Relaxed surfaces of BiN12Zr36Ni11 (Pm)

Miller indices refer to the conventional cell with roughly a = 8.9 Å, b = 10.0 Å, c = 11.2 Å, beta = 90.1°. A slab's termination, or an adsorbate's site, needn't be the most stable one. Unless it was free, the lattice is the bulk crystal's, which may come from another functional.

A (011) slab (2 Bi, 24 N, 22 Ni and 72 Zr atoms), relaxed in r2SCAN with the first 47 atoms held:
120
Lattice="8.8647 0 0 0.2393 15.0762 0 0 0 29.7403" pbc="T T F"
Ni 4.411 6.856 12.477
Zr 4.33 4.236 12.733
Zr 4.404 11.763 12.801
Ni 4.663 14.499 12.838
Zr 2.666 1.5 12.947
Zr 5.965 1.534 12.916
Zr 2.732 8.989 12.991
Zr 6.073 9.011 12.971
N 2.126 3.653 13.204
N 6.53 3.689 13.248
Zr 1.462 5.858 13.223
N 2.191 11.214 13.258
N 6.628 11.233 13.258
Zr 7.146 5.856 13.505
Zr 1.54 13.458 13.583
Zr 7.263 13.459 13.58
Zr 8.849 10.657 13.725
Zr 8.755 3.135 13.781
Ni 8.856 8.005 13.873
N 8.819 14.569 14.747
Ni 4.424 1.383 15.023
Zr 4.65 6.756 14.994
Ni 4.411 9.269 15.167
Zr 4.416 13.919 15.33
Zr 2.776 3.164 15.399
Zr 5.951 3.69 15.436
Zr 2.721 11.249 15.471
Zr 6.108 11.241 15.483
N 6.515 5.906 15.756
N 2.23 13.416 15.781
N 6.573 13.397 15.798
Bi 2.282 5.779 15.869
Zr 1.301 0.529 15.978
Zr 7.024 0.533 15.977
Zr 7.146 8.138 16.049
Zr 1.462 8.418 16.078
Zr 8.492 5.268 16.328
Zr 8.834 12.889 16.254
Ni 8.578 2.662 16.436
Ni 8.723 10.289 16.439
Ni 4.403 11.365 17.62
Zr 4.164 1.123 17.747
Ni 4.189 3.778 17.664
Zr 4.33 8.73 17.744
Zr 5.951 5.984 17.994
Zr 2.721 13.489 17.969
Zr 6.108 13.477 17.975
Bi 1.982 14.378 6.792
Ni 4.427 2.492 7.92
Ni 4.463 9.942 7.913
Zr 4.719 14.966 7.885
Zr 4.401 7.319 7.957
Zr 2.812 11.867 8.148
Zr 2.761 4.619 8.193
Zr 6.092 4.613 8.173
Zr 6.124 12.089 8.228
N 2.214 6.756 8.27
N 6.6 6.762 8.278
N 6.724 14.271 8.327
Zr 1.553 1.613 8.649
Zr 7.088 1.41 8.683
Zr 1.648 8.943 8.668
Zr 7.137 8.949 8.661
Zr 8.843 6.283 8.769
Ni 8.739 3.572 8.916
Zr 8.78 13.655 8.878
Ni 8.828 11.02 8.973
Ni 4.414 4.676 10.079
Ni 4.419 12.167 10.054
Zr 4.322 1.951 10.297
Zr 4.406 9.469 10.331
Zr 2.71 6.773 10.55
Zr 6.112 6.755 10.558
Zr 2.885 14.286 10.564
Zr 6.169 14.306 10.629
N 2.098 1.444 10.777
N 6.553 1.44 10.773
N 2.17 8.979 10.801
N 6.643 8.966 10.791
Zr 1.586 3.64 11.006
Zr 7.101 3.646 11.049
Zr 1.68 11.201 11.054
Zr 7.171 11.188 11.062
Zr 8.758 0.822 11.234
Ni 8.752 5.679 11.25
Zr 8.846 8.406 11.277
Ni 8.85 13.233 11.414
N 1.953 0.613 18.222
N 6.372 0.622 18.197
N 6.523 8.176 18.246
N 2.141 8.245 18.333
Zr 1.447 2.848 18.401
Zr 6.929 2.823 18.411
Zr 7.098 10.391 18.451
Zr 1.586 10.457 18.486
Zr 2.76 6.041 18.559
Zr 8.596 0.11 18.681
Ni 8.577 4.939 18.937
Zr 8.76 7.671 18.852
Ni 8.788 12.53 19.029
Ni 4.402 13.684 20.126
Zr 4.143 3.344 20.155
Zr 4.368 10.993 20.166
Ni 4.468 6.104 20.339
Zr 2.449 0.633 20.357
Zr 5.87 0.636 20.351
Zr 5.98 8.318 20.369
Zr 2.676 8.397 20.483
N 6.359 2.817 20.627
N 1.948 2.794 20.66
N 6.535 10.452 20.747
N 2.15 10.491 20.76
Zr 1.627 12.616 20.872
Zr 7.084 12.59 20.869
Zr 1.345 4.869 20.986
Zr 6.928 4.856 20.983
Zr 8.75 10.016 21.024
Zr 8.599 2.324 21.137
Ni 8.792 14.697 21.077
N 8.572 4.263 22.007

A (011) slab (2 Bi, 24 N, 22 Ni and 72 Zr atoms), relaxed in r2SCAN with the first 40 atoms held:
120
Lattice="8.8647 0 0 0.2393 15.0762 0 0 0 29.1136" pbc="T T F"
Ni 4.411 6.856 12.724
Zr 4.33 4.236 12.98
Zr 4.404 11.763 13.048
Ni 4.663 14.499 13.085
Zr 2.666 1.5 13.194
Zr 5.965 1.534 13.163
Zr 2.732 8.989 13.238
Zr 6.073 9.011 13.218
N 2.126 3.653 13.451
N 6.53 3.689 13.495
Zr 1.462 5.858 13.471
N 2.191 11.214 13.505
N 6.628 11.233 13.505
Zr 7.146 5.856 13.752
Zr 1.54 13.458 13.83
Zr 7.263 13.459 13.827
Zr 8.755 3.135 14.028
Zr 8.849 10.657 13.972
Ni 8.856 8.005 14.12
N 8.819 14.569 14.994
Zr 4.65 6.756 15.241
Ni 4.424 1.383 15.27
Ni 4.411 9.269 15.414
Zr 2.776 3.164 15.646
Zr 4.416 13.919 15.577
Zr 5.951 3.69 15.683
Zr 2.721 11.249 15.718
Zr 6.108 11.241 15.73
N 6.515 5.906 16.003
N 2.23 13.416 16.028
N 6.573 13.397 16.045
Bi 2.282 5.779 16.116
Zr 1.301 0.529 16.225
Zr 7.024 0.533 16.224
Zr 7.146 8.138 16.296
Zr 1.462 8.418 16.325
Zr 8.834 12.889 16.501
Zr 8.492 5.268 16.575
Ni 8.578 2.662 16.683
Ni 8.723 10.289 16.686
Bi 1.989 14.409 6.996
N 8.829 8.219 7.879
Ni 4.419 2.469 8.146
Ni 4.446 9.951 8.145
Zr 4.723 14.979 8.134
Zr 4.406 7.316 8.164
Zr 6.07 4.579 8.448
Zr 2.849 11.934 8.404
Zr 2.779 4.596 8.463
Zr 6.146 12.129 8.475
N 2.32 6.704 8.57
N 6.472 6.706 8.555
N 6.734 14.299 8.577
Zr 8.838 6.353 8.767
Zr 1.618 8.945 8.815
Zr 7.18 8.952 8.804
Zr 7.096 1.434 8.937
Zr 1.549 1.614 8.905
Zr 8.803 13.727 9.119
Ni 8.742 3.594 9.171
Ni 8.802 11.173 9.318
Ni 4.445 12.182 10.304
Ni 4.412 4.674 10.377
Zr 4.321 1.959 10.543
Zr 4.406 9.478 10.563
Zr 2.705 6.785 10.781
Zr 6.125 6.763 10.779
Zr 2.896 14.298 10.834
Zr 6.183 14.324 10.88
N 2.101 1.451 11.032
N 6.556 1.452 11.027
N 2.186 8.992 11.024
N 6.636 8.967 11.022
Zr 1.576 3.636 11.266
Zr 7.117 3.647 11.309
Zr 1.685 11.203 11.296
Zr 7.167 11.18 11.313
Ni 8.768 5.723 11.376
Zr 8.764 0.829 11.496
Zr 8.852 8.417 11.537
Ni 8.845 13.244 11.647
Ni 4.395 11.403 17.823
Zr 4.156 1.149 17.931
Ni 4.123 3.9 17.851
Zr 4.326 8.813 17.999
Zr 2.72 13.469 18.22
Zr 6.069 13.473 18.223
Zr 5.957 6.02 18.262
N 1.95 0.613 18.438
N 6.355 0.628 18.416
N 6.519 8.217 18.488
Zr 6.907 2.836 18.636
Zr 1.437 2.861 18.611
N 2.144 8.283 18.572
Zr 7.104 10.417 18.698
Zr 1.579 10.483 18.737
Zr 2.759 6.072 18.827
Zr 8.584 0.145 18.923
Zr 8.768 7.725 19.106
Ni 8.551 4.969 19.257
Ni 8.792 12.552 19.276
Zr 4.116 3.359 20.357
Zr 4.371 11.028 20.408
Ni 4.385 13.695 20.371
Zr 2.452 0.672 20.563
Zr 5.836 0.679 20.565
Ni 4.508 6.136 20.603
Zr 5.984 8.357 20.619
Zr 2.676 8.434 20.73
N 1.914 2.822 20.925
N 6.377 2.838 20.907
N 2.147 10.521 21.017
N 6.545 10.489 20.997
Zr 1.366 4.917 21.084
Zr 6.866 4.901 21.085
Zr 1.621 12.647 21.128
Zr 7.094 12.633 21.11
Zr 8.59 2.259 21.256
Zr 8.748 10.035 21.276
Ni 8.8 14.739 21.322

A (10-1) slab (2 Bi, 24 N, 22 Ni and 72 Zr atoms), relaxed in r2SCAN with the first 48 atoms held:
120
Lattice="10.0663 0 0 0 14.1549 0 0 0 28.2556" pbc="T T F"
Zr 2.937 12.971 11.788
Zr 7.129 12.971 11.788
Zr 0 12.588 11.943
N 0 4.054 12.25
Ni 5.033 0.514 12.265
N 3.336 4.02 12.344
N 6.73 4.02 12.344
Ni 1.598 7.538 12.283
Ni 8.468 7.538 12.283
Ni 1.468 0.672 12.439
Ni 8.599 0.672 12.439
Ni 5.033 7.608 12.397
N 1.629 11.123 12.387
N 8.437 11.123 12.387
Bi 5.033 11.375 12.39
Zr 0 9.626 12.824
Zr 3.116 9.428 12.853
Zr 6.95 9.428 12.853
Zr 0 5.972 13.626
Zr 5.033 3.211 13.653
Zr 1.61 3.264 13.727
Zr 8.456 3.264 13.727
Zr 3.372 5.96 13.654
Zr 6.694 5.96 13.654
Zr 3.315 0.46 14.529
Zr 6.751 0.46 14.529
Zr 0 0.406 14.587
Zr 1.668 11.873 14.59
Zr 8.398 11.873 14.59
N 0 4.174 14.99
Zr 5.033 11.778 15.067
Zr 1.678 8.203 15.382
Zr 5.033 8.23 15.375
Zr 8.389 8.203 15.382
Ni 3.373 3.197 15.738
Ni 6.693 3.197 15.738
N 3.348 6.729 15.846
N 6.718 6.729 15.846
N 0 6.789 15.85
Ni 3.226 10.241 15.948
Ni 6.84 10.241 15.948
Ni 0 10.297 15.894
N 1.686 13.81 15.878
N 5.033 13.819 15.851
N 8.38 13.81 15.878
Zr 1.608 5.18 16.216
Zr 8.458 5.18 16.216
Zr 5.033 5.26 16.345
Zr 0 9.119 7.62
Zr 5.033 6.378 7.746
Zr 3.325 9.163 7.657
Zr 6.742 9.163 7.657
Zr 1.646 6.415 7.756
Zr 8.42 6.415 7.756
Zr 1.692 2.722 8.437
Zr 8.375 2.722 8.437
Zr 5.033 2.807 8.472
N 0 1.247 8.78
N 3.395 1.337 8.8
N 6.671 1.337 8.8
N 5.033 8.282 8.795
N 1.681 8.449 8.839
N 8.385 8.449 8.839
Ni 3.535 11.762 8.762
Ni 6.531 11.762 8.762
Ni 0 4.804 8.875
Ni 3.333 4.84 8.903
Ni 6.733 4.84 8.903
Zr 1.577 13.84 9.304
Zr 8.49 13.84 9.304
Zr 5.033 13.996 9.341
N 0 12.244 9.7
Zr 5.033 10.171 9.932
Zr 1.561 10.526 10.064
Zr 8.505 10.526 10.064
Zr 3.31 7.573 10.19
Zr 6.756 7.573 10.19
Zr 0 7.671 10.169
Zr 3.318 2.103 11.044
Zr 6.748 2.103 11.044
Zr 0 2.184 10.987
Zr 5.033 4.846 11.021
Zr 1.685 4.88 11.004
Zr 8.381 4.88 11.004
Zr 1.735 1.644 17.122
Zr 5.033 1.586 17.12
Zr 8.331 1.644 17.122
Zr 0 13.019 17.222
Zr 3.325 13.054 17.268
Zr 6.742 13.054 17.268
Zr 0 7.544 17.974
Zr 3.371 7.524 17.983
Zr 6.696 7.524 17.983
Zr 1.667 10.307 18.004
Zr 5.033 10.288 17.983
Zr 8.399 10.307 18.004
Zr 3.085 4.028 18.83
Zr 6.981 4.028 18.83
Zr 0 3.975 18.907
N 1.603 2.406 19.34
N 8.463 2.406 19.34
Ni 5.033 5.891 19.304
Ni 1.632 6.125 19.276
Ni 8.435 6.125 19.276
N 0 9.445 19.348
N 3.346 9.448 19.335
N 6.72 9.448 19.335
Ni 1.678 13.027 19.365
Ni 8.388 13.027 19.365
Ni 5.033 13.118 19.354
Zr 0 0.966 19.703
Zr 3.208 0.931 19.822
Zr 6.858 0.931 19.822
Zr 5.033 8.624 20.442
Zr 1.684 8.645 20.471
Zr 8.382 8.645 20.471
Zr 0 11.413 20.459
Zr 3.369 11.419 20.459
Zr 6.697 11.419 20.459
Bi 5.033 3.169 20.907

A (101) slab (2 Bi, 24 N, 22 Ni and 72 Zr atoms), relaxed in r2SCAN with the first 48 atoms held:
120
Lattice="10.0663 0 0 0 14.4515 0 0 0 28.4323" pbc="T T F"
Zr 5.033 3.213 12.207
Zr 1.61 3.153 12.276
Zr 8.456 3.153 12.276
Ni 3.373 1.181 12.678
Ni 6.693 1.181 12.678
N 3.336 4.673 12.691
N 6.73 4.673 12.691
N 0 4.773 12.702
Ni 3.226 8.195 12.693
Ni 6.84 8.195 12.693
Ni 0 8.26 12.736
N 1.629 11.863 12.726
N 8.437 11.863 12.726
Bi 5.033 11.918 12.972
Zr 1.674 6.15 13.219
Zr 8.392 6.15 13.219
Zr 5.033 6.159 13.182
N 0 2.135 13.454
Zr 5.033 9.408 13.985
Zr 1.668 9.894 13.967
Zr 8.398 9.894 13.967
Zr 0 12.635 14.048
Zr 2.937 12.874 14.385
Zr 7.129 12.874 14.385
Zr 1.608 1.176 14.717
Zr 8.458 1.176 14.717
Zr 5.033 1.068 14.825
Zr 3.372 3.849 14.882
Zr 6.694 3.849 14.882
Zr 0 3.879 14.888
Zr 0 7.632 15.684
Zr 3.324 7.583 15.719
Zr 6.742 7.583 15.719
N 3.348 1.895 16.139
N 6.718 1.895 16.139
Ni 1.598 5.548 16.099
Ni 8.468 5.548 16.099
N 1.686 9.091 16.149
N 8.38 9.091 16.149
Ni 5.033 12.804 16.146
N 0 1.905 16.197
Ni 5.033 5.454 16.194
N 5.033 9.119 16.152
Ni 1.468 12.671 16.341
Ni 8.599 12.671 16.341
Zr 0 10.52 16.58
Zr 3.315 10.589 16.619
Zr 6.751 10.589 16.619
Zr 3.233 4.04 7.702
Zr 6.833 4.04 7.702
Zr 5.033 6.671 8.045
Zr 1.784 6.718 8.091
Zr 8.283 6.718 8.091
Zr 0 9.36 8.083
Zr 3.352 9.492 8.189
Zr 6.714 9.492 8.189
Zr 3.342 13.204 8.839
Zr 6.724 13.204 8.839
Zr 0 13.199 8.893
N 5.033 0.203 9.141
N 1.671 0.203 9.183
N 8.395 0.203 9.183
N 0 7.474 9.248
Ni 1.538 11.061 9.18
Ni 8.529 11.061 9.18
Ni 5.033 3.856 9.325
Ni 1.429 3.953 9.321
Ni 8.638 3.953 9.321
N 3.368 7.531 9.31
N 6.698 7.531 9.31
Ni 5.033 11.069 9.312
Zr 0 1.704 9.535
Zr 3.314 1.688 9.7
Zr 6.753 1.688 9.7
Zr 3.339 5.546 10.565
Zr 6.727 5.546 10.565
Zr 0 5.617 10.594
Zr 1.67 8.308 10.626
Zr 5.033 8.312 10.64
Zr 8.396 8.308 10.626
Zr 3.093 11.052 11.173
Zr 6.973 11.052 11.173
Zr 5.033 14.132 11.321
Zr 0 11.094 11.391
Zr 1.703 13.913 11.477
Zr 8.363 13.913 11.477
Zr 0 0.028 17.447
Zr 3.301 14.434 17.369
Zr 6.765 14.434 17.369
Zr 1.674 2.76 17.454
Zr 5.033 2.785 17.48
Zr 8.392 2.76 17.454
Zr 0 5.48 18.101
Zr 5.033 8.327 18.2
Zr 3.267 5.554 18.282
Zr 6.799 5.554 18.282
Zr 1.582 8.419 18.39
Zr 8.485 8.419 18.39
N 0 10.299 18.733
Zr 1.567 11.953 19.02
Zr 8.499 11.953 19.02
Zr 5.033 12.244 18.981
Ni 3.622 10.085 19.24
Ni 6.444 10.085 19.24
N 1.557 6.375 19.517
N 8.509 6.375 19.517
Ni 0 2.601 19.554
Ni 3.197 2.575 19.597
Ni 6.869 2.575 19.597
N 0 13.456 19.631
N 3.343 13.54 19.554
N 6.723 13.54 19.554
Zr 5.033 0.626 19.923
Zr 1.684 0.479 20.01
Zr 8.382 0.479 20.01
Zr 1.601 4.311 20.544
Zr 8.466 4.311 20.544
Zr 5.033 3.862 20.556
Bi 5.033 6.803 20.718
Zr 0 6.928 20.733
